Relaxed structures from a DFT study of these cases:
- a single Ru adatom on bare Si(100), with buckled dimers (p(2×2))
- a 2-atom Ru cluster on bare Si(100), with buckled dimers (p(2×2))
- a 3-atom Ru cluster on bare Si(100), with buckled dimers (p(2×2))

They can include metastable forms and reference structures, such as a clean host or a free molecule. Learned potentials proposed many of the starting structures, and made any amorphous part.

A slab (H16RuSi56, net moment 2 μB), relaxed in r2SCAN+rVV10 with the first 32 atoms held:
73
Lattice="10.8715 0 0 0 10.8715 0 0 0 27.7" pbc="T T F"
H 0.814 0.798 2.007
H 6.227 0.815 2
H 1.92 1.904 2.007
H 7.338 1.927 2
H 3.515 3.532 2.007
H 8.969 3.509 2
H 4.622 4.638 2.007
H 10.08 4.621 2
H 6.25 6.233 2.007
H 0.791 6.251 2
H 7.356 7.34 2.007
H 1.903 7.362 2
H 3.533 8.945 2
H 8.951 8.968 2.007
H 4.644 10.056 2
H 10.057 10.074 2.007
Si 0 0 2.928
Si 5.436 0 2.928
Si 2.718 2.718 2.928
Si 8.154 2.718 2.928
Si 0 5.436 2.928
Si 5.436 5.436 2.928
Si 2.718 8.154 2.928
Si 8.154 8.154 2.928
Si 4.077 1.359 4.287
Si 9.513 1.359 4.287
Si 1.359 4.077 4.287
Si 6.795 4.077 4.287
Si 4.077 6.795 4.287
Si 9.513 6.795 4.287
Si 1.359 9.513 4.287
Si 6.795 9.513 4.287
Si 2.722 0.01 5.641
Si 10.824 2.755 5.645
Si 2.724 5.43 5.644
Si 8.144 5.432 5.641
Si 0.044 8.11 5.647
Si 5.399 8.201 5.644
Si 8.145 0.009 5.652
Si 5.481 2.673 5.658
Si 1.336 1.385 6.918
Si 4.101 4.053 6.929
Si 6.769 6.818 6.918
Si 9.537 9.489 6.902
Si 6.819 1.335 7.109
Si 9.436 4.059 7.07
Si 1.396 6.758 7.063
Si 4.095 9.59 7.07
Si 8.17 8.153 8.235
Si 0.002 10.856 8.235
Si 2.703 2.728 8.257
Si 5.426 5.452 8.257
Si 10.833 5.381 8.414
Si 2.773 8.193 8.415
Si 5.458 0.018 8.546
Si 8.136 2.696 8.546
Si 1.245 3.891 9.713
Si 4.263 6.91 9.713
Si 9.533 6.899 9.736
Si 1.256 9.493 9.736
Si 9.668 1.324 9.791
Si 4.083 1.539 9.798
Si 6.615 4.072 9.798
Ru 1.508 6.645 9.832
Si 6.83 9.358 9.791
Si 2.041 0.69 10.518
Si 3.22 4.934 10.457
Si 7.465 6.114 10.518
Si 8.913 10.113 10.554
Si 4.837 3.317 11.223
Si 10.53 8.495 11.219
Si 0.444 2.252 11.253
Si 5.903 7.71 11.254

A slab (H16RuSi56), relaxed in r2SCAN+rVV10 with the first 32 atoms held:
73
Lattice="10.8715 0 0 0 10.8715 0 0 0 27.7" pbc="T T F"
H 0.814 0.798 2.007
H 6.227 0.815 2
H 1.92 1.904 2.007
H 7.338 1.927 2
H 3.515 3.532 2.007
H 8.969 3.509 2
H 4.622 4.638 2.007
H 10.08 4.621 2
H 6.25 6.233 2.007
H 0.791 6.251 2
H 7.356 7.34 2.007
H 1.903 7.362 2
H 3.533 8.945 2
H 8.951 8.968 2.007
H 4.644 10.056 2
H 10.057 10.074 2.007
Si 0 0 2.928
Si 5.436 0 2.928
Si 2.718 2.718 2.928
Si 8.154 2.718 2.928
Si 0 5.436 2.928
Si 5.436 5.436 2.928
Si 2.718 8.154 2.928
Si 8.154 8.154 2.928
Si 4.077 1.359 4.287
Si 9.513 1.359 4.287
Si 1.359 4.077 4.287
Si 6.795 4.077 4.287
Si 4.077 6.795 4.287
Si 9.513 6.795 4.287
Si 1.359 9.513 4.287
Si 6.795 9.513 4.287
Si 8.133 0.015 5.641
Si 5.447 2.683 5.644
Si 10.831 2.772 5.632
Si 8.162 5.438 5.643
Si 5.411 8.19 5.649
Si 2.757 10.845 5.649
Si 2.707 5.431 5.661
Si 0.04 8.112 5.658
Si 1.363 1.391 6.86
Si 6.793 6.823 6.931
Si 9.519 9.506 6.908
Si 4.08 4.046 6.96
Si 6.777 1.342 7.065
Si 9.491 4.107 7.072
Si 1.371 6.752 7.106
Si 4.095 9.515 7.117
Si 10.859 0.082 8.155
Si 2.711 2.648 8.297
Si 5.427 5.455 8.255
Si 8.159 8.18 8.281
Si 8.081 2.775 8.419
Si 0.012 5.383 8.526
Si 2.744 8.105 8.49
Si 5.505 10.835 8.545
Si 9.46 1.317 9.613
Si 1.34 9.656 9.568
Si 4.167 1.501 9.774
Si 1.343 3.865 9.835
Si 6.644 4.093 9.769
Si 4.209 6.787 9.809
Si 9.493 6.856 9.784
Si 6.926 9.406 9.86
Si 3.425 4.7 10.507
Si 7.403 6.153 10.527
Si 10.274 8.916 10.618
Si 2.518 0.332 10.932
Si 0.321 1.991 11.001
Si 8.664 10.549 11.07
Si 5.032 3.166 11.24
Si 5.869 7.747 11.24
Ru 0.547 10.683 11.734

A slab (H16RuSi56, net moment 2 μB), relaxed in r2SCAN+rVV10 with the first 32 atoms held:
73
Lattice="10.8715 0 0 0 10.8715 0 0 0 27.7" pbc="T T F"
H 0.814 0.798 2.007
H 6.227 0.815 2
H 1.92 1.904 2.007
H 7.338 1.927 2
H 3.515 3.532 2.007
H 8.969 3.509 2
H 4.622 4.638 2.007
H 10.08 4.621 2
H 6.25 6.233 2.007
H 0.791 6.251 2
H 7.356 7.34 2.007
H 1.903 7.362 2
H 3.533 8.945 2
H 8.951 8.968 2.007
H 4.644 10.056 2
H 10.057 10.074 2.007
Si 0 0 2.928
Si 5.436 0 2.928
Si 2.718 2.718 2.928
Si 8.154 2.718 2.928
Si 0 5.436 2.928
Si 5.436 5.436 2.928
Si 2.718 8.154 2.928
Si 8.154 8.154 2.928
Si 4.077 1.359 4.287
Si 9.513 1.359 4.287
Si 1.359 4.077 4.287
Si 6.795 4.077 4.287
Si 4.077 6.795 4.287
Si 9.513 6.795 4.287
Si 1.359 9.513 4.287
Si 6.795 9.513 4.287
Si 5.479 2.675 5.647
Si 10.836 2.763 5.644
Si 8.161 5.443 5.636
Si 2.704 5.45 5.644
Si 5.391 8.19 5.644
Si 2.711 10.865 5.636
Si 8.16 10.866 5.641
Si 0.044 8.111 5.657
Si 1.336 1.378 6.916
Si 4.095 4.059 6.893
Si 6.776 6.818 6.916
Si 9.534 9.491 6.931
Si 6.834 1.321 7.07
Si 9.528 4.152 7.071
Si 1.381 6.773 7.114
Si 4.003 9.497 7.071
Si 2.735 2.717 8.221
Si 5.437 5.419 8.221
Si 10.861 0.016 8.258
Si 8.138 8.164 8.258
Si 8.208 2.757 8.417
Si 5.397 10.818 8.417
Si 0.022 5.452 8.551
Si 2.702 8.132 8.552
Si 4.091 1.468 9.727
Si 9.699 1.473 9.716
Si 6.686 4.064 9.727
Si 6.681 9.327 9.716
Si 1.408 3.915 9.787
Si 4.24 6.747 9.787
Si 9.51 6.977 9.798
Si 1.177 9.515 9.798
Ru 6.987 1.168 9.871
Si 2.023 0.689 10.512
Si 7.465 6.132 10.512
Si 8.663 10.363 10.459
Si 3.498 4.656 10.556
Si 0.471 2.276 11.24
Si 5.117 3.037 11.21
Si 5.878 7.683 11.24
Si 10.272 8.753 11.213

A slab (H16RuSi56), relaxed in r2SCAN+rVV10 with the first 32 atoms held:
73
Lattice="10.8715 0 0 0 10.8715 0 0 0 27.7" pbc="T T F"
H 0.814 0.798 2.007
H 6.227 0.815 2
H 1.92 1.904 2.007
H 7.338 1.927 2
H 3.515 3.532 2.007
H 8.969 3.509 2
H 4.622 4.638 2.007
H 10.08 4.621 2
H 6.25 6.233 2.007
H 0.791 6.251 2
H 7.356 7.34 2.007
H 1.903 7.362 2
H 3.533 8.945 2
H 8.951 8.968 2.007
H 4.644 10.056 2
H 10.057 10.074 2.007
Si 0 0 2.928
Si 5.436 0 2.928
Si 2.718 2.718 2.928
Si 8.154 2.718 2.928
Si 0 5.436 2.928
Si 5.436 5.436 2.928
Si 2.718 8.154 2.928
Si 8.154 8.154 2.928
Si 4.077 1.359 4.287
Si 9.513 1.359 4.287
Si 1.359 4.077 4.287
Si 6.795 4.077 4.287
Si 4.077 6.795 4.287
Si 9.513 6.795 4.287
Si 1.359 9.513 4.287
Si 6.795 9.513 4.287
Si 8.134 0.013 5.638
Si 5.447 2.681 5.642
Si 10.832 2.773 5.625
Si 8.163 5.438 5.638
Si 5.414 8.19 5.646
Si 2.756 10.845 5.644
Si 2.704 5.432 5.655
Si 0.037 8.115 5.657
Si 1.366 1.396 6.856
Si 6.801 6.826 6.931
Si 9.524 9.514 6.915
Si 4.075 4.044 6.956
Si 6.777 1.337 7.065
Si 9.494 4.108 7.068
Si 1.37 6.751 7.106
Si 4.092 9.512 7.112
Si 10.863 0.09 8.156
Si 5.428 5.455 8.237
Si 2.71 2.652 8.289
Si 8.172 8.175 8.284
Si 8.084 2.773 8.408
Si 0.012 5.38 8.527
Si 2.742 8.107 8.481
Si 5.499 10.832 8.54
Si 9.47 1.331 9.616
Si 1.336 9.661 9.561
Si 6.64 4.097 9.748
Si 4.161 1.503 9.772
Si 1.346 3.86 9.839
Si 4.21 6.774 9.783
Si 9.487 6.846 9.797
Si 6.912 9.387 9.851
Si 3.432 4.682 10.485
Si 7.394 6.147 10.513
Si 10.298 8.893 10.62
Si 2.529 0.323 10.942
Si 0.335 1.992 11
Si 8.679 10.512 11.004
Si 5.034 3.164 11.218
Si 5.858 7.726 11.219
Ru 0.548 10.681 11.724

A slab (H16RuSi56), relaxed in PBEsol with the first 32 atoms held:
73
Lattice="10.8715 0 0 0 10.8715 0 0 0 27.7" pbc="T T F"
H 0.814 0.798 2.007
H 6.227 0.815 2
H 1.92 1.904 2.007
H 7.338 1.927 2
H 3.515 3.532 2.007
H 8.969 3.509 2
H 4.622 4.638 2.007
H 10.08 4.621 2
H 6.25 6.233 2.007
H 0.791 6.251 2
H 7.356 7.34 2.007
H 1.903 7.362 2
H 3.533 8.945 2
H 8.951 8.968 2.007
H 4.644 10.056 2
H 10.057 10.074 2.007
Si 0 0 2.928
Si 5.436 0 2.928
Si 2.718 2.718 2.928
Si 8.154 2.718 2.928
Si 0 5.436 2.928
Si 5.436 5.436 2.928
Si 2.718 8.154 2.928
Si 8.154 8.154 2.928
Si 4.077 1.359 4.287
Si 9.513 1.359 4.287
Si 1.359 4.077 4.287
Si 6.795 4.077 4.287
Si 4.077 6.795 4.287
Si 9.513 6.795 4.287
Si 1.359 9.513 4.287
Si 6.795 9.513 4.287
Si 8.134 0.012 5.637
Si 5.446 2.68 5.637
Si 10.83 2.773 5.619
Si 8.159 5.444 5.633
Si 5.415 8.191 5.643
Si 2.762 10.841 5.641
Si 2.705 5.432 5.651
Si 0.038 8.113 5.657
Si 1.374 1.401 6.844
Si 6.807 6.836 6.934
Si 9.529 9.519 6.916
Si 4.077 4.046 6.951
Si 9.491 4.112 7.049
Si 6.765 1.329 7.055
Si 1.37 6.746 7.098
Si 4.099 9.512 7.108
Si 0 0.098 8.15
Si 5.43 5.462 8.228
Si 2.714 2.654 8.281
Si 8.186 8.179 8.293
Si 8.058 2.792 8.371
Si 0.019 5.36 8.503
Si 2.753 8.098 8.461
Si 5.5 10.827 8.546
Si 1.377 9.674 9.533
Si 9.452 1.361 9.566
Si 6.611 4.071 9.738
Si 4.165 1.517 9.766
Si 1.338 3.843 9.829
Si 4.218 6.782 9.772
Si 9.483 6.802 9.77
Si 6.917 9.385 9.861
Si 3.448 4.663 10.415
Si 7.361 6.141 10.438
Si 10.304 8.871 10.494
Si 2.504 0.365 10.931
Si 8.735 10.513 10.947
Si 0.321 1.966 10.972
Si 5.858 7.72 11.234
Si 5.032 3.155 11.25
Ru 0.506 10.641 11.665

A slab (H16RuSi56), relaxed in rev-vdW-DF2 with the first 32 atoms held:
73
Lattice="10.8715 0 0 0 10.8715 0 0 0 27.7" pbc="T T F"
H 0.814 0.798 2.007
H 6.227 0.815 2
H 1.92 1.904 2.007
H 7.338 1.927 2
H 3.515 3.532 2.007
H 8.969 3.509 2
H 4.622 4.638 2.007
H 10.08 4.621 2
H 6.25 6.233 2.007
H 0.791 6.251 2
H 7.356 7.34 2.007
H 1.903 7.362 2
H 3.533 8.945 2
H 8.951 8.968 2.007
H 4.644 10.056 2
H 10.057 10.074 2.007
Si 0 0 2.928
Si 5.436 0 2.928
Si 2.718 2.718 2.928
Si 8.154 2.718 2.928
Si 0 5.436 2.928
Si 5.436 5.436 2.928
Si 2.718 8.154 2.928
Si 8.154 8.154 2.928
Si 4.077 1.359 4.287
Si 9.513 1.359 4.287
Si 1.359 4.077 4.287
Si 6.795 4.077 4.287
Si 4.077 6.795 4.287
Si 9.513 6.795 4.287
Si 1.359 9.513 4.287
Si 6.795 9.513 4.287
Si 8.136 0.011 5.65
Si 10.832 2.773 5.635
Si 8.16 5.441 5.647
Si 5.446 2.683 5.652
Si 2.705 5.432 5.664
Si 0.035 8.116 5.67
Si 5.415 8.189 5.658
Si 2.757 10.845 5.654
Si 1.367 1.398 6.875
Si 9.526 9.515 6.943
Si 4.076 4.048 6.978
Si 6.804 6.828 6.956
Si 6.774 1.335 7.079
Si 9.491 4.109 7.081
Si 1.368 6.748 7.121
Si 4.093 9.513 7.13
Si 10.859 0.105 8.192
Si 2.712 2.652 8.316
Si 5.426 5.46 8.27
Si 8.176 8.175 8.322
Si 8.075 2.778 8.426
Si 0.014 5.371 8.547
Si 2.743 8.102 8.503
Si 5.501 10.83 8.568
Si 1.339 9.663 9.586
Si 9.456 1.341 9.651
Si 4.171 1.512 9.806
Si 6.631 4.086 9.789
Si 4.209 6.784 9.828
Si 9.489 6.827 9.835
Si 1.342 3.852 9.877
Si 6.906 9.383 9.895
Si 3.434 4.681 10.532
Si 7.385 6.144 10.561
Si 10.297 8.887 10.65
Si 2.551 0.301 10.988
Si 0.313 1.993 11.066
Si 8.676 10.522 11.063
Si 5.048 3.148 11.308
Si 5.842 7.742 11.31
Ru 0.552 10.665 11.781

A slab (H16Ru2Si56, net moment 2 μB), relaxed in r2SCAN+rVV10 with the first 32 atoms held:
74
Lattice="10.8715 0 0 0 10.8715 0 0 0 27.7" pbc="T T F"
H 0.814 0.798 2.007
H 6.227 0.815 2
H 1.92 1.904 2.007
H 7.338 1.927 2
H 3.515 3.532 2.007
H 8.969 3.509 2
H 4.622 4.638 2.007
H 10.08 4.621 2
H 6.25 6.233 2.007
H 0.791 6.251 2
H 7.356 7.34 2.007
H 1.903 7.362 2
H 3.533 8.945 2
H 8.951 8.968 2.007
H 4.644 10.056 2
H 10.057 10.074 2.007
Si 0 0 2.928
Si 5.436 0 2.928
Si 2.718 2.718 2.928
Si 8.154 2.718 2.928
Si 0 5.436 2.928
Si 5.436 5.436 2.928
Si 2.718 8.154 2.928
Si 8.154 8.154 2.928
Si 4.077 1.359 4.287
Si 9.513 1.359 4.287
Si 1.359 4.077 4.287
Si 6.795 4.077 4.287
Si 4.077 6.795 4.287
Si 9.513 6.795 4.287
Si 1.359 9.513 4.287
Si 6.795 9.513 4.287
Si 5.462 2.677 5.639
Si 8.209 5.409 5.607
Si 10.869 8.129 5.647
Si 5.388 8.214 5.643
Si 2.729 0.006 5.654
Si 0.009 2.732 5.659
Si 2.658 5.478 5.652
Si 8.155 10.849 5.668
Si 6.867 6.855 6.816
Si 4.035 4.058 6.875
Si 1.394 1.383 6.999
Si 9.524 9.469 7.008
Si 6.782 1.304 7.064
Si 9.543 4.093 7.056
Si 1.257 6.773 7.114
Si 4.051 9.563 7.115
Si 5.582 5.361 7.987
Si 8.27 2.599 8.344
Si 8.07 8.149 8.348
Si 0.096 10.794 8.318
Si 2.698 2.839 8.354
Si 2.591 8.206 8.406
Si 5.368 0.095 8.562
Si 10.728 5.476 8.594
Si 6.845 4.018 9.495
Si 4.656 6.718 9.561
Si 9.704 1.325 9.763
Si 1.313 4.065 9.834
Si 6.658 9.415 9.814
Si 4.035 1.622 9.921
Si 9.245 6.871 9.957
Si 1.233 9.505 10.054
Si 8.749 10.202 10.538
Si 1.935 0.814 10.634
Ru 3.011 7.826 10.641
Si 5.026 3.657 10.9
Si 7.217 5.836 10.901
Si 2.692 5.573 11.064
Si 0.347 2.399 11.269
Si 10.248 8.613 11.286
Si 5.239 8.284 11.394
Ru 4.962 5.864 11.656

A slab (H16Ru2Si56), relaxed in r2SCAN+rVV10 with the first 32 atoms held:
74
Lattice="10.8715 0 0 0 10.8715 0 0 0 27.7" pbc="T T F"
H 0.814 0.798 2.007
H 6.227 0.815 2
H 1.92 1.904 2.007
H 7.338 1.927 2
H 3.515 3.532 2.007
H 8.969 3.509 2
H 4.622 4.638 2.007
H 10.08 4.621 2
H 6.25 6.233 2.007
H 0.791 6.251 2
H 7.356 7.34 2.007
H 1.903 7.362 2
H 3.533 8.945 2
H 8.951 8.968 2.007
H 4.644 10.056 2
H 10.057 10.074 2.007
Si 0 0 2.928
Si 5.436 0 2.928
Si 2.718 2.718 2.928
Si 8.154 2.718 2.928
Si 0 5.436 2.928
Si 5.436 5.436 2.928
Si 2.718 8.154 2.928
Si 8.154 8.154 2.928
Si 4.077 1.359 4.287
Si 9.513 1.359 4.287
Si 1.359 4.077 4.287
Si 6.795 4.077 4.287
Si 4.077 6.795 4.287
Si 9.513 6.795 4.287
Si 1.359 9.513 4.287
Si 6.795 9.513 4.287
Si 8.134 0.048 5.622
Si 10.846 2.712 5.646
Si 2.719 5.448 5.649
Si 0.068 8.108 5.631
Si 5.391 8.181 5.619
Si 2.7 0 5.666
Si 5.454 2.712 5.66
Si 8.191 5.392 5.653
Si 9.598 9.572 6.825
Si 6.756 6.772 6.868
Si 1.301 1.348 7.009
Si 4.083 4.091 6.979
Si 6.815 1.384 7.083
Si 9.508 3.999 7.11
Si 1.423 6.799 7.113
Si 4.053 9.513 7.054
Si 8.04 8.351 7.97
Si 2.607 2.815 8.299
Si 5.542 5.387 8.316
Si 5.329 0.097 8.389
Si 0.048 5.376 8.411
Si 10.865 10.778 8.374
Si 2.86 8.101 8.543
Si 8.208 2.609 8.596
Si 8.971 7.149 9.63
Si 6.806 9.58 9.553
Si 4.004 1.547 9.752
Si 6.751 4.034 9.837
Si 1.323 9.38 9.816
Si 4.376 6.735 9.888
Si 9.602 1.136 9.955
Si 1.359 4.003 10.039
Si 1.994 0.638 10.555
Si 3.567 4.643 10.586
Ru 10.414 5.689 10.614
Si 6.562 7.529 10.689
Si 8.588 10.052 10.992
Si 8.014 5.604 11.152
Si 0.427 2.178 11.297
Si 5.098 3.038 11.262
Si 0.15 7.826 11.278
Ru 8.783 7.902 11.79

A slab (H16Ru2Si56), relaxed in PBEsol with the first 32 atoms held:
74
Lattice="10.8715 0 0 0 10.8715 0 0 0 27.7" pbc="T T F"
H 0.814 0.798 2.007
H 6.227 0.815 2
H 1.92 1.904 2.007
H 7.338 1.927 2
H 3.515 3.532 2.007
H 8.969 3.509 2
H 4.622 4.638 2.007
H 10.08 4.621 2
H 6.25 6.233 2.007
H 0.791 6.251 2
H 7.356 7.34 2.007
H 1.903 7.362 2
H 3.533 8.945 2
H 8.951 8.968 2.007
H 4.644 10.056 2
H 10.057 10.074 2.007
Si 0 0 2.928
Si 5.436 0 2.928
Si 2.718 2.718 2.928
Si 8.154 2.718 2.928
Si 0 5.436 2.928
Si 5.436 5.436 2.928
Si 2.718 8.154 2.928
Si 8.154 8.154 2.928
Si 4.077 1.359 4.287
Si 9.513 1.359 4.287
Si 1.359 4.077 4.287
Si 6.795 4.077 4.287
Si 4.077 6.795 4.287
Si 9.513 6.795 4.287
Si 1.359 9.513 4.287
Si 6.795 9.513 4.287
Si 8.13 0.052 5.617
Si 10.847 2.711 5.64
Si 2.72 5.447 5.644
Si 8.196 5.387 5.649
Si 0.073 8.101 5.627
Si 5.39 8.183 5.616
Si 2.698 0.003 5.664
Si 5.451 2.714 5.66
Si 9.61 9.583 6.809
Si 6.756 6.766 6.857
Si 1.298 1.348 7.008
Si 4.077 4.092 6.983
Si 4.051 9.514 7.046
Si 6.819 1.391 7.078
Si 9.506 3.992 7.105
Si 1.432 6.8 7.107
Si 8.038 8.361 7.94
Si 2.584 2.831 8.299
Si 5.543 5.389 8.31
Si 5.326 0.107 8.372
Si 0.07 5.355 8.388
Si 10.87 10.777 8.371
Si 2.869 8.097 8.534
Si 8.215 2.602 8.596
Si 6.802 9.582 9.539
Si 8.997 7.107 9.559
Si 4.008 1.565 9.733
Si 6.747 4.032 9.821
Si 1.324 9.371 9.8
Si 4.378 6.734 9.88
Si 9.607 1.127 9.955
Si 1.334 3.992 10.053
Si 1.976 0.654 10.491
Si 3.571 4.616 10.514
Ru 10.436 5.67 10.595
Si 6.586 7.499 10.63
Si 8.628 10 10.945
Si 8.057 5.554 11.14
Si 0.415 2.167 11.325
Si 5.101 3.038 11.264
Si 0.16 7.81 11.252
Ru 8.783 7.84 11.728

A slab (H16Ru2Si56), relaxed in rev-vdW-DF2 with the first 32 atoms held:
74
Lattice="10.8715 0 0 0 10.8715 0 0 0 27.7" pbc="T T F"
H 0.814 0.798 2.007
H 6.227 0.815 2
H 1.92 1.904 2.007
H 7.338 1.927 2
H 3.515 3.532 2.007
H 8.969 3.509 2
H 4.622 4.638 2.007
H 10.08 4.621 2
H 6.25 6.233 2.007
H 0.791 6.251 2
H 7.356 7.34 2.007
H 1.903 7.362 2
H 3.533 8.945 2
H 8.951 8.968 2.007
H 4.644 10.056 2
H 10.057 10.074 2.007
Si 0 0 2.928
Si 5.436 0 2.928
Si 2.718 2.718 2.928
Si 8.154 2.718 2.928
Si 0 5.436 2.928
Si 5.436 5.436 2.928
Si 2.718 8.154 2.928
Si 8.154 8.154 2.928
Si 4.077 1.359 4.287
Si 9.513 1.359 4.287
Si 1.359 4.077 4.287
Si 6.795 4.077 4.287
Si 4.077 6.795 4.287
Si 9.513 6.795 4.287
Si 1.359 9.513 4.287
Si 6.795 9.513 4.287
Si 8.133 0.049 5.631
Si 0.068 8.106 5.642
Si 5.392 8.181 5.629
Si 2.7 0 5.675
Si 5.453 2.713 5.671
Si 10.849 2.711 5.656
Si 2.719 5.447 5.657
Si 8.192 5.392 5.664
Si 9.598 9.574 6.845
Si 6.756 6.77 6.891
Si 1.303 1.346 7.03
Si 4.081 4.093 7.001
Si 6.818 1.387 7.101
Si 9.509 3.998 7.129
Si 1.425 6.798 7.131
Si 4.053 9.512 7.07
Si 8.036 8.355 8.002
Si 2.604 2.817 8.329
Si 5.538 5.391 8.348
Si 5.332 0.097 8.413
Si 0.064 5.362 8.438
Si 10.865 10.778 8.403
Si 8.214 2.607 8.625
Si 2.859 8.1 8.567
Si 6.796 9.574 9.608
Si 8.992 7.144 9.657
Si 4.019 1.554 9.791
Si 1.323 9.378 9.848
Si 6.754 4.038 9.865
Si 4.359 6.729 9.933
Si 9.608 1.137 9.997
Si 1.348 3.975 10.094
Si 1.999 0.642 10.599
Si 3.562 4.624 10.638
Ru 10.44 5.687 10.658
Si 6.549 7.511 10.749
Si 8.594 10.045 11.047
Si 8.054 5.556 11.226
Si 5.127 3.024 11.343
Si 0.41 2.17 11.403
Si 0.183 7.826 11.36
Ru 8.788 7.872 11.832

A slab (H16Ru3Si56), relaxed in r2SCAN+rVV10 with the first 32 atoms held:
75
Lattice="10.8715 0 0 0 10.8715 0 0 0 27.7" pbc="T T F"
H 0.814 0.798 2.007
H 6.227 0.815 2
H 1.92 1.904 2.007
H 7.338 1.927 2
H 3.515 3.532 2.007
H 8.969 3.509 2
H 4.622 4.638 2.007
H 10.08 4.621 2
H 6.25 6.233 2.007
H 0.791 6.251 2
H 7.356 7.34 2.007
H 1.903 7.362 2
H 3.533 8.945 2
H 8.951 8.968 2.007
H 4.644 10.056 2
H 10.057 10.074 2.007
Si 0 0 2.928
Si 5.436 0 2.928
Si 2.718 2.718 2.928
Si 8.154 2.718 2.928
Si 0 5.436 2.928
Si 5.436 5.436 2.928
Si 2.718 8.154 2.928
Si 8.154 8.154 2.928
Si 4.077 1.359 4.287
Si 9.513 1.359 4.287
Si 1.359 4.077 4.287
Si 6.795 4.077 4.287
Si 4.077 6.795 4.287
Si 9.513 6.795 4.287
Si 1.359 9.513 4.287
Si 6.795 9.513 4.287
Si 0.005 2.729 5.632
Si 5.439 2.716 5.58
Si 8.15 5.438 5.604
Si 2.678 5.481 5.614
Si 8.154 10.868 5.649
Si 0.007 8.153 5.685
Si 5.405 8.19 5.693
Si 2.751 10.821 5.701
Si 4.046 4.084 6.84
Si 6.806 6.785 6.947
Si 6.718 1.327 6.956
Si 1.373 1.372 6.977
Si 9.511 4.106 6.965
Si 9.5 9.526 7.046
Si 1.374 6.79 7.087
Si 4.117 9.518 7.231
Si 8.214 2.635 8.234
Si 5.505 5.314 8.228
Si 2.839 2.678 8.269
Si 0.065 0.027 8.394
Si 10.824 5.427 8.399
Si 8.172 8.074 8.368
Si 5.325 0.3 8.53
Si 2.758 8.032 8.58
Si 6.169 3.325 9.359
Si 9.038 0.95 9.637
Si 1.046 3.761 9.588
Si 3.983 6.249 9.77
Si 9.509 6.781 9.766
Si 1.326 9.491 9.845
Si 6.518 8.841 9.923
Ru 4.307 1.95 10.035
Si 3.17 4.049 10.374
Ru 6.63 0.234 10.539
Si 2.291 0.687 10.531
Si 7.886 5.227 10.618
Si 0.136 1.934 10.712
Ru 8.062 2.912 10.663
Si 8.577 9.717 10.739
Si 6.044 6.761 10.784
Si 10.496 8.445 11.224
Si 4.558 0.07 11.589
Si 6.085 2.296 11.654

A slab (H16Ru3Si56), relaxed in PBEsol with the first 32 atoms held:
75
Lattice="10.8715 0 0 0 10.8715 0 0 0 27.7" pbc="T T F"
H 0.814 0.798 2.007
H 6.227 0.815 2
H 1.92 1.904 2.007
H 7.338 1.927 2
H 3.515 3.532 2.007
H 8.969 3.509 2
H 4.622 4.638 2.007
H 10.08 4.621 2
H 6.25 6.233 2.007
H 0.791 6.251 2
H 7.356 7.34 2.007
H 1.903 7.362 2
H 3.533 8.945 2
H 8.951 8.968 2.007
H 4.644 10.056 2
H 10.057 10.074 2.007
Si 0 0 2.928
Si 5.436 0 2.928
Si 2.718 2.718 2.928
Si 8.154 2.718 2.928
Si 0 5.436 2.928
Si 5.436 5.436 2.928
Si 2.718 8.154 2.928
Si 8.154 8.154 2.928
Si 4.077 1.359 4.287
Si 9.513 1.359 4.287
Si 1.359 4.077 4.287
Si 6.795 4.077 4.287
Si 4.077 6.795 4.287
Si 9.513 6.795 4.287
Si 1.359 9.513 4.287
Si 6.795 9.513 4.287
Si 0.005 2.724 5.624
Si 5.43 2.732 5.578
Si 8.145 5.44 5.588
Si 2.678 5.488 5.62
Si 8.149 0.002 5.654
Si -0.001 8.165 5.68
Si 5.399 8.186 5.693
Si 2.755 10.812 5.696
Si 6.693 1.331 6.942
Si 4.067 4.111 6.862
Si 9.514 4.114 6.935
Si 6.812 6.785 6.936
Si 1.377 1.37 6.965
Si 1.362 6.803 7.075
Si 9.517 9.551 7.059
Si 4.107 9.502 7.234
Si 8.215 2.647 8.2
Si 2.853 2.669 8.249
Si 5.574 5.3 8.284
Si 0.08 0.07 8.439
Si 10.817 5.429 8.37
Si 8.178 8.085 8.351
Si 5.279 0.303 8.504
Si 2.746 8.017 8.582
Si 6.148 3.215 9.339
Si 8.868 0.808 9.483
Si 1.003 3.716 9.516
Si 9.461 6.73 9.741
Si 6.368 8.81 9.74
Si 3.925 6.192 9.756
Si 1.291 9.453 9.865
Ru 4.258 1.903 10.037
Si 3.113 3.996 10.374
Ru 6.603 0.195 10.485
Si 2.183 0.706 10.462
Si 7.879 5.11 10.545
Si 10.818 1.914 10.579
Ru 8.092 2.789 10.616
Si 6.039 6.697 10.664
Si 8.456 9.594 10.669
Si 10.421 8.407 11.216
Si 4.526 0.002 11.534
Si 6.09 2.226 11.656
